Relaxed surfaces of Cr3B7O13Br (F-43c)

Miller indices refer to the conventional cell with roughly a = 12.1 Å. A slab's termination, or an adsorbate's site, needn't be the most stable one. Unless it was free, the lattice is the bulk crystal's, which may come from another functional.

A (110) slab with NH3 added as an adsorbate (28 B, 4 Br, 12 Cr, 3 H, 1 N and 52 O atoms), relaxed in r2SCAN+U with the first 28 atoms held:
100
Lattice="8.5853 0 0 0 12.1414 0 0 0 22.5905" pbc="T T F"
O 4.867 9.786 5.944
O 3.725 3.71 5.951
O 2.586 1.18 6.178
O 6 7.253 6.179
B 4.291 4.784 6.422
B 4.298 10.855 6.42
O 5.666 4.883 6.531
O 2.923 10.951 6.534
O 7.861 5.817 6.701
O 0.726 11.886 6.7
Cr 2.139 2.889 6.827
Cr 6.448 8.962 6.826
B 2.122 0.106 6.859
B 6.464 6.178 6.859
O 3.57 5.858 7.084
O 5.016 11.931 7.081
Cr 6.21 3.11 7.189
Cr 2.375 9.179 7.19
O 1.383 4.889 7.3
B 2.215 5.953 7.274
O 7.203 10.961 7.299
B 6.371 12.026 7.273
B 8.518 5.078 7.612
B 0.067 11.148 7.61
O 6.814 1.138 7.723
O 1.772 7.207 7.723
O 7.927 3.852 8.076
O 0.658 9.922 8.076
O 2.406 0.245 8.428
O 1.026 2.191 8.413
O 6.178 6.313 8.423
O 7.552 8.264 8.418
Cr 4.287 0.09 9.132
B 1.617 1.145 9.09
B 0.031 3.031 9.087
O 0.145 6.013 9.112
Cr 4.301 6.14 9.129
B 1.31 6.984 9.144
B 6.966 7.209 9.091
B 8.55 9.1 9.088
O 8.436 12.086 9.137
B 7.275 0.917 9.155
Br 4.344 3.043 9.182
Br 4.244 9.134 9.182
O 7.63 2.178 9.749
O 0.951 8.246 9.743
O 6.174 0.295 9.895
O 2.42 6.37 9.874
O 0.683 3.872 10.092
O 7.898 9.943 10.096
B 0.058 5.165 10.382
B 8.527 11.225 10.395
O 1.756 1.245 10.476
O 6.815 7.309 10.475
O 7.241 4.947 10.74
O 1.34 11.012 10.755
O 5.026 5.774 11.003
O 3.549 11.861 11.004
B 2.126 0 11.172
B 6.45 6.061 11.177
B 6.444 0.042 11.33
Cr 6.602 3.087 11.294
B 2.133 6.111 11.308
Cr 2.011 9.138 11.261
O 0.728 5.847 11.442
Cr 6.555 9.18 11.427
Cr 1.969 3.119 11.469
O 7.859 11.888 11.495
O 2.908 4.95 11.775
O 5.658 11.03 11.793
O 6.126 1.264 12.101
B 4.285 5.139 12.129
O 2.474 7.324 12.09
B 4.276 11.22 12.132
O 4.944 3.847 12.46
O 3.611 9.928 12.453
O 1.901 0.332 12.622
O 6.654 6.383 12.632
O 5.291 8.297 12.947
O 3.248 2.239 12.994
B 3.109 0.836 13.072
B 5.444 6.894 13.065
B 4.527 2.803 13.233
B 4.031 8.871 13.215
O 4.428 6.054 13.295
O 4.122 12.132 13.3
Cr 0.028 0.027 13.412
Cr 8.548 6.242 13.432
Br 8.559 3.463 13.515
B 2.468 7.234 13.55
Br 8.467 9.015 13.457
B 6.121 1.176 13.556
O 5.348 2.196 14.113
O 3.214 8.279 14.106
O 6.879 0.33 14.206
O 1.696 6.404 14.204
N 0.756 0.28 15.39
H 1.022 1.243 15.573
H 1.491 11.812 15.732
H 8.499 0.106 15.932

A (110) slab with NH3 added as an adsorbate (28 B, 4 Br, 12 Cr, 3 H, 1 N and 52 O atoms), relaxed in r2SCAN+U with the first 28 atoms held:
100
Lattice="8.5853 0 0 0 12.1414 0 0 0 22.5905" pbc="T T F"
O 4.867 9.786 5.944
O 3.725 3.71 5.951
O 2.586 1.18 6.178
O 6 7.253 6.179
B 4.291 4.784 6.422
B 4.298 10.855 6.42
O 5.666 4.883 6.531
O 2.923 10.951 6.534
O 7.861 5.817 6.701
O 0.726 11.886 6.7
Cr 2.139 2.889 6.827
Cr 6.448 8.962 6.826
B 2.122 0.106 6.859
B 6.464 6.178 6.859
O 3.57 5.858 7.084
O 5.016 11.931 7.081
Cr 6.21 3.11 7.189
Cr 2.375 9.179 7.19
O 1.383 4.889 7.3
B 2.215 5.953 7.274
O 7.203 10.961 7.299
B 6.371 12.026 7.273
B 8.518 5.078 7.612
B 0.067 11.148 7.61
O 6.814 1.138 7.723
O 1.772 7.207 7.723
O 7.927 3.852 8.076
O 0.658 9.922 8.076
O 2.398 0.241 8.431
O 1.027 2.189 8.421
O 6.184 6.313 8.425
O 7.565 8.258 8.409
Cr 4.271 0.076 9.135
B 7.276 0.913 9.145
B 1.591 1.122 9.105
B 0.034 3.029 9.088
O 0.142 6.017 9.133
Cr 4.302 6.161 9.123
B 6.988 7.202 9.087
B 8.554 9.1 9.084
O 8.448 12.092 9.125
Br 4.345 3.058 9.171
B 1.309 6.984 9.151
Br 4.248 9.122 9.172
O 7.627 2.176 9.746
O 0.958 8.247 9.746
O 6.17 0.291 9.868
O 2.413 6.359 9.882
O 0.679 3.868 10.098
O 7.903 9.942 10.085
B 0.057 5.148 10.401
B 8.539 11.221 10.395
O 1.737 1.239 10.492
O 6.841 7.315 10.472
O 7.242 4.946 10.762
O 1.344 11.018 10.763
O 5.036 5.811 10.994
O 3.546 11.879 11.004
B 2.135 0.013 11.225
Cr 6.53 3.077 11.211
B 6.457 6.079 11.173
Cr 2.033 9.158 11.241
B 6.434 0.03 11.301
B 2.148 6.102 11.319
Cr 2.058 3.097 11.399
Cr 6.552 9.197 11.412
O 0.735 5.807 11.486
O 7.845 11.881 11.467
O 2.934 4.951 11.775
O 5.656 11.025 11.756
O 6.104 1.262 12.069
B 4.312 5.155 12.117
O 2.477 7.331 12.083
B 4.278 11.262 12.125
O 4.997 3.876 12.419
O 3.609 9.929 12.419
O 6.663 6.418 12.628
O 1.9 0.291 12.66
O 3.307 2.232 12.822
O 5.299 8.321 12.942
B 4.516 2.8 13.131
B 5.448 6.924 13.059
B 4.036 8.896 13.196
Cr 8.567 0.426 13.292
O 4.442 6.071 13.288
Cr 8.574 6.519 13.32
O 4.159 12.092 13.293
B 3.052 0.808 13.351
B 6.059 1.171 13.527
B 2.482 7.265 13.546
Br 8.441 9.138 13.534
Br 0.198 3.008 13.657
O 5.302 2.212 14.079
O 3.231 8.3 14.099
O 6.878 0.383 14.181
O 1.675 6.458 14.191
N 2.741 1.038 14.915
H 1.981 1.706 15.072
H 3.603 1.407 15.321
H 2.533 0.155 15.373

A (110) slab with NH3 added as an adsorbate (28 B, 4 Br, 12 Cr, 3 H, 1 N and 52 O atoms), relaxed in r2SCAN+U with the first 28 atoms held:
100
Lattice="8.5853 0 0 0 12.1414 0 0 0 22.5905" pbc="T T F"
O 4.867 9.786 5.944
O 3.725 3.71 5.951
O 2.586 1.18 6.178
O 6 7.253 6.179
B 4.291 4.784 6.422
B 4.298 10.855 6.42
O 5.666 4.883 6.531
O 2.923 10.951 6.534
O 7.861 5.817 6.701
O 0.726 11.886 6.7
Cr 2.139 2.889 6.827
Cr 6.448 8.962 6.826
B 2.122 0.106 6.859
B 6.464 6.178 6.859
O 3.57 5.858 7.084
O 5.016 11.931 7.081
Cr 6.21 3.11 7.189
Cr 2.375 9.179 7.19
O 1.383 4.889 7.3
B 2.215 5.953 7.274
O 7.203 10.961 7.299
B 6.371 12.026 7.273
B 8.518 5.078 7.612
B 0.067 11.148 7.61
O 6.814 1.138 7.723
O 1.772 7.207 7.723
O 7.927 3.852 8.076
O 0.658 9.922 8.076
O 2.37 0.229 8.433
O 1.007 2.177 8.432
O 6.189 6.311 8.427
O 7.567 8.259 8.421
Cr 4.249 0.197 9.085
B 7.267 0.934 9.136
B 1.493 1.058 9.114
B 0.025 3.028 9.089
O 0.131 6.023 9.135
Cr 4.309 6.178 9.131
B 7.013 7.183 9.095
B 8.559 9.102 9.09
O 8.487 12.122 9.134
Br 4.329 3.038 9.181
B 1.312 6.991 9.154
Br 4.248 9.122 9.15
O 6.157 0.275 9.81
O 7.606 2.183 9.751
O 0.964 8.253 9.755
O 2.409 6.358 9.878
O 0.685 3.875 10.088
O 7.905 9.948 10.092
B 0.047 5.143 10.397
B 8.515 11.227 10.42
O 1.729 1.219 10.511
O 6.865 7.283 10.483
O 7.246 4.909 10.773
O 1.315 11.021 10.83
O 5.04 5.802 10.992
O 3.539 11.856 10.99
B 2.099 0.006 11.243
B 6.383 0.03 11.243
B 6.464 6.048 11.187
Cr 6.567 3.027 11.328
B 2.159 6.127 11.322
Cr 2.043 9.144 11.293
Cr 2.03 3.13 11.407
O 7.789 11.915 11.438
O 0.73 5.823 11.484
Cr 6.649 9.124 11.488
O 5.631 10.949 11.654
O 2.924 4.968 11.779
B 4.264 10.96 11.787
O 5.942 1.17 12.026
B 4.305 5.187 12.132
O 2.499 7.348 12.066
O 3.618 9.939 12.428
O 4.987 3.917 12.462
O 6.677 6.366 12.636
O 1.958 0.318 12.715
O 3.259 2.336 12.922
O 5.383 8.302 12.935
B 5.456 6.943 13.044
B 3.135 0.942 13.129
B 4.544 2.883 13.226
O 4.433 6.096 13.282
Cr 0.031 6.361 13.302
Cr 8.491 0.154 13.441
O 4.215 0.245 13.494
B 5.564 0.918 13.482
Br 0.01 2.778 13.458
B 2.547 7.333 13.534
B 4.258 9.147 13.572
Br 8.563 9.55 13.577
O 6.549 0.061 14.097
O 5.372 2.232 14.051
O 3.264 8.32 14.137
O 1.681 6.528 14.156
H 6.09 11.288 14.268
N 4.988 10.049 14.564
H 4.307 10.579 15.096
H 5.438 9.442 15.242

A (110) slab with NH3 added as an adsorbate (28 B, 4 Br, 12 Cr, 3 H, 1 N and 52 O atoms), relaxed in r2SCAN+U with the first 28 atoms held:
100
Lattice="8.5853 0 0 0 12.1414 0 0 0 22.5905" pbc="T T F"
O 4.867 9.786 5.944
O 3.725 3.71 5.951
O 2.586 1.18 6.178
O 6 7.253 6.179
B 4.291 4.784 6.422
B 4.298 10.855 6.42
O 5.666 4.883 6.531
O 2.923 10.951 6.534
O 7.861 5.817 6.701
O 0.726 11.886 6.7
Cr 2.139 2.889 6.827
Cr 6.448 8.962 6.826
B 2.122 0.106 6.859
B 6.464 6.178 6.859
O 3.57 5.858 7.084
O 5.016 11.931 7.081
Cr 6.21 3.11 7.189
Cr 2.375 9.179 7.19
O 1.383 4.889 7.3
B 2.215 5.953 7.274
O 7.203 10.961 7.299
B 6.371 12.026 7.273
B 8.518 5.078 7.612
B 0.067 11.148 7.61
O 6.814 1.138 7.723
O 1.772 7.207 7.723
O 7.927 3.852 8.076
O 0.658 9.922 8.076
O 2.394 0.242 8.426
O 1.018 2.19 8.411
O 6.185 6.309 8.422
O 7.571 8.254 8.411
Cr 4.272 0.1 9.121
B 7.274 0.916 9.148
B 1.583 1.127 9.089
B 0.03 3.032 9.087
O 0.143 6.024 9.135
Cr 4.306 6.149 9.131
B 6.992 7.195 9.087
B 8.559 9.097 9.09
O 8.443 12.09 9.129
Br 4.339 3.043 9.184
B 1.317 6.99 9.155
Br 4.257 9.133 9.161
O 7.626 2.178 9.748
O 0.972 8.254 9.753
O 6.164 0.29 9.87
O 2.417 6.36 9.882
O 0.687 3.876 10.09
O 7.895 9.935 10.087
B 0.06 5.159 10.4
B 8.521 11.212 10.396
O 1.731 1.243 10.475
O 6.831 7.305 10.47
O 7.25 4.94 10.757
O 1.332 11.012 10.766
O 5.036 5.776 10.996
O 3.529 11.877 10.993
B 2.106 0.004 11.173
B 6.456 6.064 11.179
Cr 2.121 9.153 11.234
B 6.425 0.029 11.301
Cr 6.57 3.081 11.265
B 2.155 6.123 11.329
Cr 2.012 3.129 11.43
Cr 6.535 9.174 11.412
O 0.736 5.824 11.486
O 7.833 11.877 11.469
O 2.924 4.957 11.785
O 5.636 11.028 11.769
O 6.094 1.254 12.074
B 4.301 5.162 12.138
O 2.508 7.348 12.073
B 4.243 11.209 12.103
O 4.973 3.866 12.466
O 3.614 9.95 12.451
O 1.898 0.347 12.636
O 6.66 6.397 12.618
O 5.325 8.306 12.922
O 3.266 2.265 12.958
B 5.437 6.939 13.032
B 3.107 0.869 13.057
B 4.538 2.822 13.223
O 4.126 0.029 13.283
O 4.439 6.072 13.289
Cr 8.581 6.573 13.289
Cr 8.563 0.329 13.354
B 6.052 1.141 13.522
Br 0.089 2.959 13.501
B 2.522 7.317 13.539
B 4.182 9.105 13.493
Br 8.406 9.238 13.597
O 5.349 2.194 14.101
O 6.808 0.258 14.155
O 1.67 6.518 14.158
O 3.245 8.311 14.153
H 5.649 10.655 14.317
N 4.914 10.005 14.633
H 4.225 10.571 15.12
H 5.334 9.376 15.312

A (110) slab with NH3 added as an adsorbate (28 B, 4 Br, 12 Cr, 3 H, 1 N and 52 O atoms), relaxed in r2SCAN+U with the first 28 atoms held:
100
Lattice="8.5853 0 0 0 12.1414 0 0 0 22.5905" pbc="T T F"
O 6.892 0.322 5.945
O 1.693 6.393 5.944
O 5.394 2.205 6.013
O 3.192 8.275 6.013
B 6.08 1.127 6.579
B 2.505 7.199 6.579
Cr 0.026 0.397 6.726
Br 0.127 3.026 6.685
Cr 8.559 6.467 6.723
Br 8.46 9.094 6.685
O 4.379 6.042 6.775
O 4.207 12.113 6.775
B 4.547 2.806 6.859
B 4.039 8.877 6.859
B 3.181 0.816 6.985
B 5.404 6.887 6.986
O 3.308 2.209 7.132
O 5.277 8.28 7.134
O 1.961 0.298 7.388
O 6.625 6.369 7.389
O 4.942 3.867 7.632
O 3.643 9.938 7.631
B 4.267 5.146 7.963
B 4.318 11.217 7.962
O 6.054 1.204 8.052
O 2.531 7.274 8.052
O 2.914 4.901 8.387
O 5.671 10.972 8.387
O 0.73 5.77 8.579
O 7.858 11.85 8.575
Cr 2.044 3.074 8.761
Cr 6.568 3.06 8.788
B 2.129 6.066 8.794
Cr 2.039 9.13 8.81
Cr 6.521 9.145 8.772
B 6.457 12.137 8.794
B 6.446 6.064 8.861
B 2.141 12.135 8.864
O 5.024 5.793 9.062
O 3.563 11.864 9.06
O 7.229 4.914 9.275
O 1.358 10.987 9.272
O 1.749 1.189 9.595
O 6.845 7.264 9.583
B 0.02 5.156 9.665
B 8.567 11.224 9.654
O 0.685 3.932 10.116
O 7.907 9.999 10.09
O 6.229 0.264 10.237
O 2.36 6.332 10.242
O 7.587 2.262 10.396
O 1.002 8.318 10.387
O 8.572 0.101 10.839
O 0.009 6.171 10.837
Cr 4.237 0.061 10.944
B 7.321 0.941 10.906
Br 4.29 2.98 10.935
Cr 4.34 6.226 10.935
B 1.268 7.009 10.915
B 1.355 0.914 10.984
B 7.243 7.004 10.967
Br 4.268 9.073 10.97
B 0.062 3.027 11.079
B 8.543 9.106 11.058
O 6.254 6.218 11.642
O 2.331 0.11 11.657
O 1.023 2.13 11.682
O 7.569 8.218 11.669
O 0.636 9.864 12.15
O 7.967 3.777 12.203
O 6.89 1.082 12.359
O 1.67 7.107 12.373
Cr 6.145 3.003 12.77
B 2.158 5.893 12.812
B 0.082 10.945 12.813
B 6.411 12.003 12.796
B 8.5 4.871 12.864
O 3.521 5.761 12.916
O 7.238 10.917 12.922
O 5.049 11.883 12.907
O 1.34 4.814 13.005
Cr 2.285 8.981 13.096
B 6.375 6.1 13.172
B 2.21 12.128 13.213
Cr 2.175 2.794 13.297
Cr 6.418 8.941 13.256
O 5.612 4.801 13.471
O 7.79 5.791 13.489
O 0.793 11.813 13.505
B 4.236 4.713 13.615
O 3.009 10.835 13.551
B 4.389 10.841 13.683
O 2.712 1.076 13.849
O 5.851 7.194 13.821
O 3.669 3.707 14.215
O 5.101 9.959 14.335
H 4.149 7.593 14.413
N 3.261 8.04 14.712
H 2.725 7.369 15.255
H 3.566 8.778 15.34

A (110) slab (28 B, 4 Br, 12 Cr and 52 O atoms), relaxed in r2SCAN+U with the first 28 atoms held:
96
Lattice="8.5853 0 0 0 12.1414 0 0 0 22.5905" pbc="T T F"
O 4.867 9.786 5.944
O 3.725 3.71 5.951
O 2.586 1.18 6.178
O 6 7.253 6.179
B 4.291 4.784 6.422
B 4.298 10.855 6.42
O 5.666 4.883 6.531
O 2.923 10.951 6.534
O 7.861 5.817 6.701
O 0.726 11.886 6.7
Cr 2.139 2.889 6.827
Cr 6.448 8.962 6.826
B 2.122 0.106 6.859
B 6.464 6.178 6.859
O 3.57 5.858 7.084
O 5.016 11.931 7.081
Cr 6.21 3.11 7.189
Cr 2.375 9.179 7.19
O 1.383 4.889 7.3
B 2.215 5.953 7.274
O 7.203 10.961 7.299
B 6.371 12.026 7.273
B 8.518 5.078 7.612
B 0.067 11.148 7.61
O 6.814 1.138 7.723
O 1.772 7.207 7.723
O 7.927 3.852 8.076
O 0.658 9.922 8.076
O 2.403 0.242 8.425
O 1.025 2.19 8.414
O 6.182 6.313 8.426
O 7.56 8.26 8.414
Cr 4.283 0.095 9.127
B 7.277 0.917 9.149
B 1.6 1.13 9.09
B 0.033 3.03 9.086
O 0.14 6.02 9.129
Cr 4.303 6.161 9.129
B 1.309 6.987 9.15
B 6.984 7.202 9.091
B 8.552 9.101 9.086
O 8.447 12.091 9.127
Br 4.343 3.053 9.181
Br 4.246 9.125 9.176
O 7.631 2.178 9.747
O 0.956 8.25 9.747
O 6.173 0.292 9.878
O 2.413 6.364 9.881
O 0.687 3.875 10.09
O 7.899 9.946 10.087
B 0.058 5.156 10.396
B 8.529 11.227 10.394
O 1.754 1.238 10.475
O 6.831 7.31 10.476
O 7.245 4.945 10.762
O 1.341 11.015 10.759
O 5.035 5.789 11
O 3.552 11.86 10.998
B 2.132 -0.001 11.177
B 6.454 6.07 11.178
B 6.442 0.039 11.315
Cr 6.578 3.078 11.273
B 2.145 6.112 11.318
Cr 2.014 9.151 11.266
Cr 2.012 3.118 11.436
Cr 6.574 9.189 11.434
O 0.732 5.822 11.478
O 7.854 11.891 11.475
O 2.923 4.958 11.781
O 5.663 11.027 11.776
O 6.105 1.26 12.082
B 4.3 5.156 12.13
O 2.482 7.335 12.083
B 4.287 11.225 12.127
O 4.967 3.871 12.46
O 3.619 9.94 12.454
O 1.928 0.332 12.634
O 6.659 6.407 12.634
O 3.279 2.247 12.96
O 5.309 8.322 12.961
B 3.138 0.846 13.069
B 5.449 6.921 13.07
B 4.541 2.821 13.225
B 4.046 8.895 13.225
O 4.154 0.003 13.289
Cr 0.017 0.377 13.347
O 4.434 6.078 13.289
Cr 8.569 6.463 13.343
B 6.1 1.178 13.547
Br 0.103 3.052 13.463
B 2.484 7.257 13.548
Br 8.483 9.139 13.467
O 5.357 2.215 14.104
O 3.23 8.291 14.105
O 6.904 0.364 14.184
O 1.678 6.446 14.186
